Relaxed crystal structures

Sc6Tl2B (P-3m1), relaxed in r2SCAN:
{"group": "P-3m1", "cell": {"a": 6.468, "c": 5.379}, "sites": [["Tl", "2d", "1/3", "2/3", 0.252], ["B", "1a", 0, 0, 0], ["Sc", "6i", 0.1672, 0.8328, 0.7561]]}

Mn6Sn2B (P-3m1), relaxed in r2SCAN:
{"group": "P-3m1", "cell": {"a": 5.751, "c": 4.724}, "sites": [["Sn", "2d", "1/3", "2/3", 0.2492], ["B", "1a", 0, 0, 0], ["Mn", "6i", 0.1644, 0.8356, 0.7411]]}

Au8Be (P-3m1), no spin, relaxed in r2SCAN:
{"group": "P-3m1", "cell": {"a": 5.613, "c": 5.73}, "sites": [["Au", "2d", "1/3", "2/3", 0.1485], ["Be", "1a", 0, 0, 0], ["Au", "6i", 0.1691, 0.8309, 0.71]]}

Ti6Hg2B (P-3m1), relaxed in r2SCAN:
{"group": "P-3m1", "cell": {"a": 5.975, "c": 4.876}, "sites": [["Hg", "2d", "1/3", "2/3", 0.2419], ["B", "1a", 0, 0, 0], ["Ti", "6i", 0.1672, 0.8328, 0.7387]]}

Sc6Hg2B (P-3m1), relaxed in r2SCAN:
{"group": "P-3m1", "cell": {"a": 6.481, "c": 5.148}, "sites": [["Hg", "2d", "1/3", "2/3", 0.2525], ["B", "1a", 0, 0, 0], ["Sc", "6i", 0.1718, 0.8282, 0.7574]]}

Ag2SiF6 (P-3m1), relaxed in r2SCAN:
{"group": "P-3m1", "cell": {"a": 5.239, "c": 4.488}, "sites": [["Ag", "2d", "1/3", "2/3", 0.3245], ["Si", "1a", 0, 0, 0], ["F", "6i", 0.1536, 0.8464, 0.785]]}

K2PtF6 (P-3m1), relaxed in r2SCAN:
{"group": "P-3m1", "cell": {"a": 5.772, "c": 4.57}, "sites": [["K", "2d", "1/3", "2/3", 0.2839], ["Pt", "1a", 0, 0, 0], ["F", "6i", 0.1645, 0.8355, 0.7723]]}
